Relaxed structures: Ba3Au on amorphous ZrO2

The learned potential PET-MAD made the oxide and the electrode by melting and quenching. DFT then relaxed the atoms toward forces of 0.1 eV/Å.

A periodic stack of oxide and electrode (Au6Ba17O84Zr42), relaxed in r2SCAN:
149
Lattice="10.5 0 0 0 10.5 0 0 0 24.9316" pbc="T T T"
O 2.494 7.133 0.001
Zr 2.859 2.502 0.106
Zr 9.598 2.356 0.344
Zr 0.708 5.769 0.342
Zr 3.101 9.46 0.374
Zr 9.255 9.184 0.618
Zr 6.549 0.853 0.745
O 7.885 7.606 0.729
O 4.874 2.457 0.91
O 4.661 8.251 1.103
O 7.564 2.66 1.151
O 10.256 0.476 1.315
O 10.487 7.621 1.299
O 10.486 3.893 1.366
O 2.806 0.703 1.474
Zr 6.118 4.215 1.49
O 4.481 5.616 1.501
O 7.534 9.836 1.664
O 2.512 3.076 2.043
O 2.246 8.799 2.184
O 1.694 5.851 2.301
O 7.191 5.647 2.474
Zr 3.498 7.145 2.572
Zr 6.911 7.872 2.598
O 5.57 0.656 2.688
Zr 1.121 0.308 2.827
Zr 4.003 2.027 3.044
Zr 1.017 3.97 3.191
Zr 0.477 7.342 3.335
O 5.466 3.549 3.36
O 8.905 7.626 3.47
O 0.23 2.07 3.695
O 5.085 7.547 3.715
O 0.244 9.396 3.862
O 2.706 0.649 4.122
O 10.315 5.429 4.061
O 8.478 0.523 4.171
Zr 8.176 5.729 4.248
O 2.403 7.228 4.359
Zr 6.499 0.401 4.53
O 2.581 3.615 4.491
O 7.063 8.972 4.532
O 8.286 3.718 4.928
O 4.817 1.712 4.968
Zr 9.324 2.001 5.317
Zr 9.142 9.02 5.26
Zr 6.04 3.489 5.38
O 6.474 5.484 5.582
Zr 6.039 7.513 5.662
O 0.151 7.673 5.811
Zr 3.495 0.273 5.936
O 7.148 1.789 6.026
O 5.326 9.912 6.168
Zr 2.209 7.335 6.323
Zr 2.441 3.556 6.43
O 0.353 2.887 6.473
O 9.441 0.172 6.561
O 4.506 3.81 6.657
O 4.206 7.179 6.766
O 2.443 9.339 6.939
O 1.867 5.413 7.013
O 2.801 1.636 7.169
Ba 9.825 5.303 7.377
Ba 7.306 0.443 8.145
Au 7.53 7.669 8.065
Ba 0.749 0.625 8.32
Ba 5.245 5.143 8.631
Ba 4.411 8.814 8.837
Au 10.472 3.79 10.928
Ba 8.216 6.294 11.193
Ba 2.336 6.01 11.581
Ba 7.725 2.184 11.924
Ba 3.229 1.95 12.13
Au 5.368 4.749 12.235
Ba 0.071 9.397 13.196
Ba 5.495 8.277 13.285
Ba 10.464 4.093 14.225
Au 3.314 4.087 14.44
Au 3.089 9.979 14.487
Au 8.878 1.219 14.847
Ba 5.806 1.198 16.103
Ba 6.606 5.209 16.41
Ba 1.377 1.285 16.623
Ba 2.506 6.514 16.609
Ba 8.769 8.883 17.364
O 6.41 3.131 18.001
O 0.372 7.379 18.028
O 1.146 4.754 18.113
O 4.399 5.34 18.201
O 7.899 6.479 18.206
O 4.912 0.151 18.309
O 7.769 0.752 18.286
O 3.031 2.348 18.592
Zr 9.79 5.595 18.586
O 10.489 2.084 18.671
Zr 8.553 2.674 18.747
O 3.106 7.719 18.769
O 1.858 10.139 18.815
Zr 4.795 3.525 19.081
O 6.993 8.635 19.321
Zr 1.284 3.401 19.532
Zr 1.268 8.347 19.538
Zr 3.409 0.57 19.571
Zr 6.488 10.454 19.557
O 9.8 9.155 19.716
Zr 3.882 6.354 19.987
Zr 7.276 6.573 20.193
O 5.7 4.892 20.444
O 5.056 2.008 20.475
O 3.058 4.384 20.462
O 9.414 6.355 20.551
O 8.318 2.613 20.788
O 5.335 7.393 20.92
O 2.163 6.959 20.994
O 4.694 10.11 21.09
O 2.546 1.204 21.389
Zr 9.295 4.394 21.414
O 0.742 3.599 21.544
Zr 9.261 9.204 21.548
O 7.363 10.363 21.538
O 0.993 9.138 21.656
O 7.695 7.873 21.867
O 9.859 0.572 22.198
O 7.522 5.326 22.205
Zr 5.804 8.818 22.324
Zr 4.586 1.292 22.445
Zr 5.677 4.416 22.496
Zr 2.276 4.556 22.475
Zr 8.085 1.595 22.573
O 4.011 5.742 22.73
Zr 1.288 0.525 22.824
O 6.255 2.51 22.868
Zr 1.961 7.79 22.889
O 3.782 3.14 23.044
O 0.973 6.045 23.123
O 3.841 8.493 23.309
O 9.121 3.064 23.438
O 9.364 8.458 23.643
O 5.725 0.061 23.832
Zr 8.076 6.801 23.797
O 6.117 7.506 23.81
O 3.208 0.708 23.898
O 1.375 9.425 24.171
O 0.946 1.929 24.278
O 8.329 0.691 24.497
O 6.027 4.994 24.457
O 9.383 5.551 24.508
O 2.154 4.366 24.567
Zr 4.521 6.605 24.606

A periodic stack of oxide and electrode (Au6Ba17O84Zr42), relaxed in r2SCAN:
149
Lattice="10.5 0 0 0 10.5 0 0 0 25.6136" pbc="T T T"
Zr 1.86 3.1 0.3
O 5.92 9.58 0.391
Zr 7.127 0.825 0.451
O 2.651 1.285 0.715
Zr 9.173 3.208 0.811
O 0.405 4.585 0.91
O 3.202 6.803 1.044
Zr 9.127 8.687 1.157
O 5.252 1.22 1.542
O 0.154 2.092 1.512
O 0.118 7.053 1.536
Zr 1.851 8.416 1.51
O 5.821 4.917 1.622
O 8.373 4.955 1.737
O 7.515 2.507 1.923
O 0.314 9.639 1.955
O 8.416 -0.001 2.066
O 3.061 3.474 2.126
Zr 3.975 5.291 2.235
O 3.273 9.833 2.284
O 8.074 7.696 2.549
Zr 3.566 1.535 2.628
Zr 10.136 5.601 2.853
Zr 10.428 0.779 3.067
Zr 6.981 4.111 3.274
Zr 6.949 0.793 3.362
O 5.858 9.483 3.38
O 4.521 6.85 3.474
O 2.095 7.844 3.485
O 1.7 1.561 3.727
O 1.298 4.85 3.659
O 8.928 1.609 4.031
O 4.874 4.297 4.041
Zr 3.978 8.83 3.962
O 8.96 4.382 4.249
Zr 7.109 8.079 4.241
O 10.06 6.929 4.415
O 4.171 0.923 4.631
O 6.955 5.915 4.636
O 6.812 2.59 4.844
O 7.825 9.875 4.92
O 0.283 10.215 4.994
Zr 4.883 5.959 5.413
Zr 1.37 7.397 5.375
Zr 2.109 0.583 5.532
Zr 1.494 4.129 5.488
O 5.344 7.973 5.576
O 2.8 9.156 5.644
Zr 4.957 2.69 5.829
Zr 8.816 5.76 5.841
O 2.833 5.982 5.755
Zr 8.792 2.405 5.908
O 0.254 2.639 5.982
O 2.903 2.789 6.128
O 8.178 7.699 6.17
Zr 9.347 9.465 6.299
O 0.347 5.535 6.471
O 5.228 4.506 6.766
O 8.282 4.117 6.919
O 0.386 8.256 6.915
O 8.715 0.766 7.144
Ba 5.924 9.713 7.421
O 5.286 1.74 7.473
Ba 2.933 2.315 8.803
Ba 6.625 4.059 8.95
Ba 0.456 6.736 9.009
Au 7.846 8.242 9.747
Ba 9.503 0.498 9.78
Au 9.53 3.498 11.137
Au 4.687 2.643 11.496
Ba 5.091 9.856 11.579
Ba 8.399 6.379 12.344
Ba 4.303 5.615 12.764
Ba 1.686 2.279 13.075
Ba 7.297 2.355 13.436
Ba 1.422 8.561 13.639
Au 4.047 0.281 14.518
Au 6.81 5.22 14.982
Ba 6.377 8.516 15.679
Ba 10.335 5.014 15.888
Au 2.755 6.464 15.988
Ba 4.082 3.288 16.413
Ba 2.382 9.595 17.201
Ba 8.165 1.045 17.982
O 0.453 4.761 18.33
Ba 6.751 5.286 18.279
O 7.651 8.814 18.342
O 3.417 4.491 18.773
Zr 2.035 5.949 18.877
O 5.687 2.808 19.231
Zr 9.48 8.309 19.195
O 3.829 9.445 19.154
O 8.378 3.238 19.329
O 1.222 8.036 19.362
Zr 5.924 9.131 19.447
O 5.832 7.119 19.603
O 9.006 6.281 19.838
O 9.59 10.224 19.835
Zr 9.976 4.313 20.095
Zr 4.023 3.297 20.294
O 2.657 1.906 20.395
O 6.702 0.211 20.532
O 3.269 6.648 20.648
O 1.06 5.479 20.694
Zr 2.75 8.708 20.69
Zr 7.014 3.042 20.886
O 5.688 4.687 21.062
O 4.843 8.857 21.375
O 0.181 2.997 21.525
Zr 5.315 6.636 21.498
Zr 8.766 10.326 21.685
O 5.278 2.174 21.844
O 8.479 4.45 21.773
O 2.046 10.213 21.824
Zr 8.832 6.803 21.856
O 8.151 1.836 22.095
Zr 1.774 1.772 22.207
O 3.05 3.776 22.259
Zr 5.422 0.116 22.396
Zr 2.055 5.751 22.445
O 9.744 8.613 22.51
O 6.988 7.049 22.673
O 2.139 7.868 22.712
O 10.461 0.64 22.905
O 7.142 9.827 22.922
O 10.417 6.037 23.002
O 4.09 6.127 23.075
Zr 9.377 3.05 23.232
Zr 0.853 9.315 23.477
O 3.301 1.3 23.61
Zr 4.628 3.126 23.716
O 4.752 9.154 23.872
O 0.763 2.962 24.167
O 6.262 4.136 24.28
O 5.642 1.268 24.405
O 1.916 6.01 24.546
Zr 6.813 8.506 24.481
Zr 3.649 7.327 24.65
O 8.949 4.58 24.757
O 8.492 2.05 24.938
Zr 10.447 6.151 25.078
O 0.227 8.297 25.143
O 3.538 3.847 25.174
O 5.611 6.885 25.196
O 8.3 9.714 25.234
O 8.297 7.095 25.318
O 2.65 9.121 25.271
Zr 4.161 0.142 25.442
Zr 6.993 5.439 25.565

A periodic stack of oxide and electrode (Au6Ba17O84Zr42), relaxed in r2SCAN:
149
Lattice="10.5 0 0 0 10.5 0 0 0 26.337" pbc="T T T"
O 5.408 2.513 0.028
O 2.819 2.18 0.074
Zr 3.886 4.039 0.219
Zr 7.375 9.52 0.26
Zr 7.558 2.269 0.447
O 9.469 3.263 0.46
O 1.588 8.041 0.458
O 0.708 1.073 0.997
O 9.364 8.728 0.979
O 8.542 0.598 1.097
O 7.573 6.053 1.246
O 5.901 0.375 1.379
O 3.106 10.402 1.357
O 3.475 5.613 1.512
O 10.415 5.917 1.468
Zr 5.476 6.684 1.602
O 1.348 3.537 1.88
O 4.317 8.273 1.91
O 6.903 8.422 2.05
Zr 2.4 1.674 2.285
O 7.304 3.091 2.256
O 3.971 3.243 2.321
Zr 8.985 7.202 2.327
Zr 2.157 8.673 2.335
Zr 9.77 3.919 2.401
Zr 10.006 10.492 2.462
Zr 5.326 9.687 3.121
Zr 2.423 4.883 3.15
O 0.14 8.412 3.223
O 1.519 0.046 3.329
Zr 5.689 2.419 3.294
O 10.008 2.131 3.407
O 8.659 5.255 3.426
O 4.128 0.9 3.527
O 5.62 6.101 3.481
O 2.211 6.861 3.529
O 6.65 0.765 3.934
O 0.478 4.547 4.213
O 3.626 8.992 4.291
O 9.083 10.149 4.285
O 2.302 2.434 4.363
O 8.574 7.421 4.565
O 6.281 8.928 4.876
O 3.272 5.045 5.005
Zr 6.499 6.874 5.016
Zr 2.635 0.177 5.149
O 5.652 3.244 5.061
Zr 0.406 2.55 5.282
Zr 9.393 5.493 5.291
Zr 10.233 8.711 5.344
Zr 3.091 7.174 5.395
Zr 7.558 10.377 5.522
O 0.723 0.675 5.879
O 1.774 8.787 5.976
Zr 3.577 3.296 6.104
O 9.261 3.573 6.223
O 7.417 5.447 6.162
O 4.903 7.023 6.222
O 10.484 6.809 6.322
O 3.724 1.227 6.461
O 7.28 1.412 6.835
O 1.667 3.353 6.765
Zr 7.031 3.431 6.76
O 8.998 9.45 6.779
O 5.01 3.639 7.507
Ba 0.355 4.633 8.471
Ba 1.17 8.413 8.525
Ba 5.171 6.016 8.643
Ba 9.156 0.806 8.772
Ba 4.806 1.182 8.807
Au 7.622 3.846 9.569
Au 1.884 0.265 10.627
Au 9.728 4.093 11.523
Au 5.489 4.807 11.596
Ba 8.045 6.91 11.809
Ba 2.506 3.129 11.906
Ba 3.797 8.592 12.181
Ba 7.219 2.288 12.564
Ba 0.587 0.123 13.95
Ba 10.457 4.953 14.582
Ba 4.435 5.21 14.632
Au 2.051 7.561 14.579
Au 2.329 2.81 15.293
Ba 4.751 1.261 17.169
Ba 1.713 8.298 17.734
Ba 6.052 6.275 18.444
Ba 1.52 3.63 18.503
O 1.231 6.182 19.154
O 3.861 7.637 19.248
O 3.692 4.734 19.523
O 5.039 1.944 19.603
O 2.287 9.911 19.742
O 9.922 8.607 19.912
O 6.415 9.497 19.87
O 6.609 4.372 19.965
Ba 7.602 1.683 20.279
Zr 4.395 9.257 20.422
O 0.348 1.775 20.461
Zr 2.902 6.386 20.589
Zr 10.352 6.574 20.58
Zr 4.771 3.532 20.72
Zr 0.575 10.143 20.695
O 9.44 4.592 20.885
Zr 7.891 8.532 20.926
O 6.435 6.89 21.01
Zr 7.579 5.222 21.569
O 1.381 7.707 21.571
O 1.417 4.905 21.686
Zr 0.155 3.214 21.839
O 8.997 10.227 21.757
O 3.375 2.753 22.084
O 4.055 5.493 22.105
O 3.81 10.358 22.104
O 9.03 7.024 22.158
O 6.254 3.659 22.299
O 1.223 10.312 22.549
O 6.668 1.037 22.692
O 9.036 2.535 22.708
Zr 5.3 7.097 22.732
O 7.133 8.7 23.002
Zr 2.667 1.142 23.218
Zr 2.648 4.573 23.444
Zr 2.191 8.433 23.391
Zr 5.492 9.957 23.393
O 7.043 5.987 23.544
Zr 8.688 0.723 23.586
O 1.321 2.874 23.632
O 4.169 8.263 23.871
Zr 5.958 2.665 24.037
O 2.186 6.447 24.111
Zr 8.763 7.741 24.069
O 4.452 1.19 24.253
O 4.262 3.92 24.452
O 0.377 8.121 24.494
O 2.328 10.169 24.843
O 10.316 1.175 24.873
O 8.917 9.614 24.932
O 7.254 1.069 25.09
O 7.398 3.624 25.127
O 9.46 6.02 25.098
O 5.564 9.624 25.486
Zr 7.412 5.579 25.631
O 7.339 7.678 25.558
O 1.824 4.517 25.655
Zr 0.833 6.41 25.856
Zr 0.761 2.608 25.95
Zr 0.442 9.798 25.985
Zr 4.372 0.56 26.294
O 5.439 5.458 26.266

A periodic stack of oxide and electrode (Au6Ba17O84Zr42), relaxed in r2SCAN:
149
Lattice="10.5 0 0 0 10.5 0 0 0 24.8534" pbc="T T T"
Zr 3.514 9.171 0.045
O 6.072 3.782 0.056
O 2.378 5.639 0.098
Zr 7.357 8.524 0.057
O 8.097 10.414 0.119
O 8.652 2.989 0.225
Zr 7.796 5.118 0.158
Zr 6.977 1.75 0.37
Zr 4.455 5.528 0.467
O 0.009 1.231 0.952
O 8.627 7.046 1.068
O 0.589 3.676 1.18
O 4.065 7.522 1.176
O 10.387 9.111 1.459
O 2.757 10.272 1.483
O 3.669 4.039 1.711
O 5.476 1.371 1.757
O 0.683 6.581 1.946
O 6.441 8.936 1.944
O 5.832 5.876 2.048
O 8.116 4.44 2.144
O 7.919 1.502 2.248
Zr 1.748 4.853 2.224
Zr 9.466 2.859 2.286
Zr 1.086 0.193 2.473
Zr 4.172 2.365 2.997
Zr 5.15 7.632 2.981
Zr 9.755 7.818 2.986
Zr 6.692 0.147 3.206
O 2.259 1.787 3.295
O 10.257 1.496 3.639
O 0.093 4.157 3.629
Zr 6.84 4.992 3.639
O 3.334 7.986 3.751
O 8.518 9.284 3.889
O 8.238 6.629 3.961
O 5.406 3.573 4.08
O 2.662 4.416 4.096
O 0.681 9.421 4.07
O 4.944 0.733 4.189
O 5.992 8.957 4.455
O 5.528 6.268 4.631
O 0.281 6.925 4.658
O 7.637 1.05 4.906
Zr 1.235 2.797 4.98
O 8.064 3.958 4.972
Zr 9.511 0.237 5.192
Zr 2.045 7.974 5.17
Zr 9.63 5.32 5.316
Zr 4.063 4.857 5.51
Zr 7.62 8.064 5.625
Zr 4.89 10.017 5.915
O 0.625 1.189 6.07
Zr 6.923 2.587 6.184
O 3.003 6.457 6.177
O 0.451 4.196 6.277
O 3.025 9.371 6.345
O 8.884 9.338 6.547
O 8.419 6.432 6.561
O 5.576 4.07 6.751
O 5.699 1.048 6.924
O 6.07 8.579 6.959
Ba 0.941 0.104 8.352
Au 8.483 2.558 8.477
Ba 7.132 5.522 8.549
Ba 3.715 7.595 8.473
Ba 4.29 2.486 8.586
Ba 7.384 10.1 8.745
Ba 0.719 4.449 8.78
Au 9.825 7.819 10.261
Au 1.903 2.116 10.953
Ba 8.087 2.973 11.996
Ba 4.227 10.428 12.232
Ba 4.112 4.084 12.402
Ba 0.009 10.305 12.382
Ba 7.378 7.475 12.534
Ba 0.944 6.3 12.628
Au 5.747 1.848 14.322
Au 8.904 5.259 14.353
Au 7.757 10.236 14.373
Ba 9.425 2.244 15.91
Ba 2.919 2.202 16.107
Ba 6.164 4.795 16.173
Ba 9.813 8.085 16.215
Ba 5.005 8.713 16.253
O 7.743 1.89 17.736
O 0.635 2.526 18.08
O 5.493 6.749 18.077
O 0.601 9.406 18.151
O 7.789 5.218 18.341
O 5.7 10.029 18.393
O 3.126 1.015 18.476
O 5.317 3.426 18.518
O 3.211 8.054 18.641
O 0.533 6.118 18.692
Zr 7.61 0.161 18.862
O 2.817 4.45 19.03
Zr 7.335 3.304 19.089
Zr 0.935 0.748 19.173
Zr 3.93 6.213 19.303
Zr 7.176 6.782 19.324
Zr 0.69 4.204 19.393
Zr 1.16 7.927 19.369
O 8.15 8.57 19.427
Zr 4.069 9.859 19.564
Zr 3.838 2.683 19.652
O 9.56 0.627 19.873
O 9.187 3.764 20.152
O 2.096 9.77 20.413
O 1.786 2.147 20.538
O 5.563 6.171 20.626
O 4.375 0.987 20.864
O 2.705 6.827 20.899
O 6.643 3 20.991
O 7.142 10.463 20.966
O 8.295 6.617 21.148
O 0.141 8.323 21.089
O 4.828 8.835 21.191
O 0.817 4.793 21.318
Zr 8.395 1.671 21.421
O 3.84 3.559 21.499
Zr 8.685 8.836 21.509
Zr 9.265 4.985 21.974
Zr 2.108 8.485 22.189
Zr 2.7 1.704 22.431
Zr 5.517 0.017 22.472
O 9.3 0.023 22.48
Zr 5.465 7.13 22.463
O 9.551 2.977 22.567
Zr 5.669 3.462 22.716
Zr 2.406 5.279 22.704
O 6.919 8.599 22.747
O 7.421 4.723 22.925
O 3.263 10.174 22.947
O 1.07 6.749 22.959
O 6.951 1.582 23.131
O 4.527 5.223 23.214
O 3.685 7.59 23.31
O 4.528 1.844 23.377
O 1.956 3.419 23.405
O 1.013 1.062 23.452
O 9.279 8.282 23.784
O 9.71 5.308 24.077
Zr 0.168 2.779 24.22
O 1.391 8.854 24.217
Zr 10.149 10.175 24.345
O 6.319 6.677 24.418
O 5.426 9.727 24.405
Zr 0.213 7.076 24.808

A periodic stack of oxide and electrode (Au6Ba17O84Zr42), relaxed in r2SCAN:
149
Lattice="10.5 0 0 0 10.5 0 0 0 25.153" pbc="T T T"
Zr 9.626 5.405 0.242
Zr 2.007 7.841 0.238
Zr 9.738 10.399 0.342
Zr 7.385 3.246 0.358
O 3.181 3.967 0.555
O 0.336 8.815 0.728
O 1.008 6.206 0.886
O 5.819 9.773 0.882
O 3.308 1.231 0.99
O 0.688 3.665 1.059
O 8.584 1.466 1.24
O 0.712 1.058 1.339
O 3.62 6.511 1.28
O 6.371 7.247 1.35
O 3.111 9.11 1.304
O 5.935 1.829 1.361
O 5.806 4.421 1.383
O 8.558 9.459 1.892
O 9.201 6.546 2.002
Zr 2.124 5.016 2.064
O 8.496 3.868 2.179
Zr 7.042 0.293 2.261
Zr 4.705 8.159 2.252
Zr 7.336 5.674 2.37
Zr 10.049 2.59 2.511
Zr 2.349 0.217 2.642
Zr 5.29 3.033 2.939
Zr 9.582 8.153 3.251
O 3.849 1.454 3.546
O 0.542 4.294 3.472
O 5.942 9.484 3.454
O 3.588 4.048 3.567
O 0.727 9.52 3.552
O 1.191 1.754 3.674
O 3.469 9.197 3.719
O 2.255 6.371 3.75
O 6.456 1.558 3.867
O 6.445 4.42 3.992
O 5.152 7.016 3.992
O 9.138 1.538 4.136
O 7.892 6.707 4.154
O 8.561 9.252 4.658
O 0.129 7.349 4.915
Zr 4.569 0.085 5.019
Zr 2.588 2.517 5.036
Zr 3.908 5.68 5.013
Zr 6.761 8.29 5
Zr 0.618 5.422 5.075
Zr 2.102 8.457 5.095
Zr 0.208 0.47 5.183
Zr 7.658 1.32 5.593
Zr 7.328 5.164 5.74
O 2.242 4.418 5.84
O 9.387 4.962 6.039
O 6.389 10.238 6.025
O 4.079 1.767 6.221
O 3.005 7.004 6.217
O 1.127 1.894 6.343
O 5.289 5.116 6.42
O 0.867 9.431 6.446
O 7.359 3.093 6.483
O 7.079 7.123 6.631
O 9.196 0.701 6.693
Ba 9.223 8.533 7.559
Ba 9.806 3.063 7.849
Ba 2.415 0.258 7.995
Ba 5.221 3.157 8.175
Ba 4.882 7.283 8.18
Au 4.2 5.228 10.711
Au 8.599 7.913 10.855
Ba 1.321 7.338 11.622
Au 5.844 7.45 11.646
Ba 1.791 3.202 11.654
Ba 7.835 4.716 11.658
Ba 9.245 0.345 11.965
Ba 4.57 10.255 12.792
Ba 4.329 5.479 13.803
Au 1.391 10.099 13.835
Au 0.062 5.125 13.901
Ba 8.198 7.646 14.077
Au 9.416 10.492 15.233
Ba 1.221 2.352 15.876
Ba 0.988 7.64 16.239
Ba 7.654 2.981 16.425
Ba 4.976 8.133 17.178
O 1.589 1.039 18.349
Ba 9.465 0.164 18.416
O 9.912 2.826 18.497
O 1.45 4.607 18.456
O 2.723 8.242 18.515
O 7.772 4.637 18.62
O 4.28 5.753 18.68
O 7.242 1.637 18.772
O 0.327 6.946 18.795
Zr 9.828 5.029 18.983
O 6.608 7.348 18.95
O 4.938 9.953 19.2
Zr 2.458 6.216 19.343
Zr 2.748 10.125 19.411
Zr 1.386 2.783 19.519
Zr 6.09 5.429 19.512
O 3.448 1.856 19.918
Zr 5.603 1.346 20.009
Zr 8.25 3.017 20.075
O 5.96 3.462 20.23
O 0.879 9.677 20.219
O 8.557 9.023 20.266
Zr 10.282 7.914 20.542
Zr 6.285 8.589 20.46
O 10.384 3.793 20.759
O 9.09 6.259 20.759
O 2.501 4.359 20.894
O 4.597 7.688 21.047
O 1.618 6.92 21.172
O 6.621 10.48 21.179
O 1.281 1.714 21.416
O 6.368 5.648 21.487
O 3.101 9.918 21.455
O 9.024 1.35 21.594
O 5.016 1.85 21.961
Zr 3.168 2.596 21.969
O 8.155 3.845 22.066
Zr 8.353 10.029 22.181
Zr 1.282 10.32 22.331
Zr 6.103 3.55 22.434
O 7.24 8.101 22.394
O 10.176 9.035 22.406
Zr 1.645 5.402 22.562
Zr 8.095 6.046 22.557
Zr 10.014 2.84 22.65
Zr 3.899 8.308 22.784
O 4.173 4.167 23.081
O 10.253 5.607 23.228
O 1.469 3.462 23.338
O 5.154 9.676 23.596
O 3.076 1.35 23.654
O 2.169 9.033 23.701
O 2.791 6.515 23.78
O 0.218 1.044 23.875
O 6.346 2.115 24.047
O 6.556 4.777 24.07
O 5.171 7.176 24.073
O 8.129 9.936 24.234
O 9.136 3.53 24.479
O 8.312 6.885 24.45
Zr 4.881 0.832 24.731
Zr 6.784 8.292 24.655
Zr 4.622 5.297 24.836
Zr 1.876 2.296 25.146

A periodic stack of oxide and electrode (Au6Ba17O84Zr42), relaxed in r2SCAN:
149
Lattice="10.5 0 0 0 10.5 0 0 0 25.584" pbc="T T T"
O 8.845 7.532 0.034
Zr 3.933 2.972 0.076
O 0.201 5.347 0.348
Zr 4.151 10.093 0.32
Zr 8.215 1.934 0.388
O 0.83 8.415 0.688
Zr 7.285 8.679 0.837
O 2.113 3.124 0.935
O 7.674 3.977 1.002
O 2.381 0.401 1.119
O 6.21 6.91 1.055
O 4.906 1.464 1.218
O 10.045 2.599 1.215
O 4.806 4.447 1.234
O 3.407 8.458 1.289
O 7.572 0.153 1.38
Zr 10.204 6.896 1.415
O 0.167 0.077 1.912
O 5.584 9.388 2.098
Zr 1.86 9.199 2.423
O 8.642 8.456 2.487
Zr 1.285 1.939 2.561
O 7.895 2.016 2.713
Zr 4.759 7.494 2.709
O 9.058 5.863 2.842
Zr 8.991 3.784 2.879
Zr 6.008 0.833 2.967
Zr 8.998 0.117 3.133
Zr 4.408 4.38 3.179
O 3.174 5.952 3.249
O 0.745 7.548 3.219
O 3.045 2.868 3.543
O 0.41 3.703 3.491
O 1.974 0.338 3.826
O 5.702 5.896 3.829
O 3.202 8.409 3.811
O 5.687 2.894 4.109
Zr 9.296 7.402 4.292
O 7.228 10.349 4.253
O 4.578 0.439 4.438
O 9.788 9.368 4.708
O 8.519 3.84 4.872
Zr 2.078 6.761 4.899
Zr 3.477 1.916 5.327
O 0.026 6.189 5.396
Zr 0.756 0.175 5.548
Zr 0.364 4.007 5.604
Zr 5.976 7.085 5.625
Zr 3.878 9.252 5.554
O 1.377 2.183 5.818
Zr 6.766 3.263 5.804
O 2.223 4.884 5.81
O 7.957 7.67 5.806
O 1.747 8.654 5.937
O 3.911 7.054 6.044
Zr 8.17 10.218 6.11
O 6.363 5.12 6.527
O 5.659 9.003 6.513
O 4.739 2.76 6.644
O 3.084 0.322 6.661
O 7.401 1.517 6.773
O 9.924 10.465 7.172
O 9.951 3.992 7.341
Ba 3.914 4.929 7.806
Ba 8.656 6.011 7.918
Ba 5.334 0.782 8.397
Ba 1.493 9.296 8.602
Ba 9.593 2.047 8.819
Au 6.972 3.603 9.978
Au 2.827 1.347 10.462
Ba 4.6 3.681 12.194
Au 7.315 1.709 12.259
Ba 1.765 6.906 12.54
Ba 8.714 9.344 12.574
Ba 8.615 4.615 12.67
Ba 1.053 1.701 13.022
Ba 4.457 10.088 13.029
Au 1.003 9.309 14.466
Au 3.869 2.404 15.021
Au 3.25 7.649 15.295
Ba 7.471 1.656 15.697
Ba 1.694 4.748 16.182
Ba 5.306 4.9 16.925
Ba 2.029 0.605 17.128
Ba 9.692 8.143 17.082
Ba 5.304 8.499 17.762
O 1.14 6.499 18.132
O 1.455 3.489 18.735
O 7.717 8.85 18.755
O 9.02 6.448 18.868
O 0.089 0.338 18.953
O 5.326 3.43 19.184
Zr 10.403 4.994 19.161
O 4.189 6.355 19.246
O 3.125 9.038 19.169
O 5.551 0.02 19.354
O 2.965 1.342 19.36
O 8.069 1.702 19.404
Zr 2.322 7.165 19.62
Zr 3.305 3.222 19.844
Zr 7.216 3.475 19.87
Zr 0.043 2.275 19.959
Zr 7.415 10.416 20.02
O 6.874 5.523 20.393
Zr 8.068 7.295 20.358
Zr 3.907 10.431 20.465
O 1.302 5.491 20.573
O 9.315 3.963 20.704
Zr 0.196 10.087 20.805
O 6.191 8.009 20.917
O 1.1 8.28 20.876
O 8.835 9.211 21.064
Zr 5.061 6.098 21.168
O 1.69 2.929 21.381
O 3.878 4.47 21.489
O 4.266 1.751 21.625
O 3.134 6.935 21.719
O 2 0.067 21.792
O 9.609 1.142 21.753
O 6.731 0.193 22.038
O 7.062 3.221 21.98
O 9.078 6.448 21.952
O 4.161 9.312 22.226
Zr 2.031 5.164 22.422
Zr 8.781 4.256 22.734
Zr 2.194 8.551 22.747
Zr 2.467 1.772 22.883
Zr 5.81 2.034 23.047
Zr 5.921 8.582 22.97
O 5.476 6.678 23.134
Zr 8.625 0.072 23.185
O 0.232 4.522 23.213
O 0.051 9.236 23.385
O 1.211 6.878 23.457
O 7.949 8.64 23.477
Zr 9.609 7.287 23.682
O 2.6 3.721 23.984
O 7.998 5.556 24.106
O 7.147 1.232 24.296
O 4.107 1.402 24.26
O 1.09 1.555 24.306
O 9.112 2.987 24.343
O 5.586 3.662 24.431
O 2.618 9.59 24.451
O 5.751 9.217 24.944
O 9.322 0.3 25.094
Zr 0.565 3.549 25.092
Zr 0.771 10.266 25.355
Zr 6.572 5.175 25.503
